Relaxed point defects in Ti3AlC2 (P63/mmc)

Each is one defect in a periodic cell, named by the atoms that it adds and removes. Nearby atoms may have rearranged, and its site needn't be the most stable one. Unless it was free, the lattice is the bulk crystal's, which may come from another functional.

Ge in place of one C atom (Al18C35GeTi54), relaxed in PBEsol:
108
Lattice="-9.1513 0 0 4.5756 -7.9252 0 0 0 18.503" pbc="T T T"
Ti -4.576 -7.924 0.003
Ti -1.528 -7.924 0.007
Ti 1.528 -7.924 0.007
Ti -6.099 -5.284 0.003
Ti -3.052 -5.284 0.003
Ti 0 -5.283 0.008
Ti -4.576 -2.644 0.007
Ti -1.525 -2.642 0.008
Ti 1.525 -2.642 0.008
C -3.051 -7.044 1.282
C 0 -7.044 1.284
C 3.051 -7.044 1.282
C -4.576 -4.403 1.282
C -1.526 -4.403 1.283
C 1.526 -4.403 1.283
C -6.101 -1.762 1.284
C -3.05 -1.762 1.284
C 0 -1.761 1.283
Ti -4.576 -6.164 2.346
Ti -1.526 -6.164 2.348
Ti 1.526 -6.164 2.348
Ti -6.1 -3.523 2.348
Ti -3.051 -3.523 2.348
Ti 0 -3.522 2.348
Ti -7.627 -0.88 2.348
Ti -4.576 -0.881 2.347
Ti -1.525 -0.88 2.348
Al -4.576 -7.918 4.618
Al -6.095 -5.287 4.618
Al -3.056 -5.287 4.618
Al 0 -5.287 4.61
Al -7.623 -2.64 4.61
Al -4.576 -2.636 4.613
Al -1.528 -2.64 4.61
Al -6.096 -0.003 4.613
Al -3.056 -0.003 4.613
Ti -4.576 -6.164 6.91
Ti -1.517 -6.176 6.874
Ti 1.517 -6.176 6.874
Ti -6.095 -3.509 6.874
Ti -3.057 -3.509 6.874
Ti 0 -3.522 6.86
Ti -7.612 -0.882 6.874
Ti -4.576 -0.881 6.882
Ti -1.539 -0.882 6.874
C -1.513 -4.396 7.93
C 1.513 -4.396 7.93
C 0 -1.775 7.93
C -3.044 -7.049 7.955
C 0 -7.048 7.955
C 3.044 -7.049 7.955
C -4.576 -4.395 7.955
C -6.098 -1.76 7.955
C -3.053 -1.76 7.955
Ti 0 -5.287 9.234
Ti -2.952 -5.226 9.183
Ti 2.952 -5.226 9.183
Ti -7.623 -2.64 9.234
Ti -4.576 -2.626 9.233
Ti -1.528 -2.64 9.234
Ti 0 -0.114 9.183
Ti -6.088 -0.008 9.233
Ti -3.064 -0.008 9.233
C -1.503 -6.164 10.517
C 1.503 -6.164 10.517
C -6.112 -3.503 10.517
C -3.039 -3.503 10.517
C 0 -3.522 10.519
C -7.615 -0.9 10.517
C -4.576 -0.881 10.516
C -1.536 -0.9 10.517
Ge -4.576 -6.164 10.671
Ti 0 -7.051 11.596
Ti -1.521 -4.4 11.589
Ti 1.521 -4.4 11.589
Ti -6.095 -1.758 11.596
Ti -3.056 -1.758 11.596
Ti 0 -1.766 11.589
Ti -2.827 -7.173 11.729
Ti 2.827 -7.173 11.729
Ti -4.576 -4.145 11.729
Al -3.023 -5.268 13.893
Al 0 -5.288 13.876
Al 3.023 -5.268 13.893
Al -7.622 -2.639 13.876
Al -4.576 -2.572 13.942
Al -1.53 -2.639 13.876
Al -6.041 -0.035 13.942
Al -3.111 -0.035 13.942
Al 0 -0.032 13.893
Ti -3.05 -7.045 16.155
Ti 0 -7.043 16.178
Ti 3.05 -7.045 16.155
Ti -4.576 -4.402 16.155
Ti -1.523 -4.401 16.169
Ti 1.523 -4.401 16.169
Ti -6.102 -1.762 16.178
Ti -3.049 -1.762 16.178
Ti 0 -1.764 16.169
C -4.576 -6.164 17.222
C -1.528 -6.163 17.232
C 1.528 -6.163 17.232
C -6.1 -3.525 17.232
C -3.051 -3.525 17.232
C 0 -3.522 17.235
C -7.628 -0.878 17.232
C -4.576 -0.881 17.242
C -1.523 -0.878 17.232
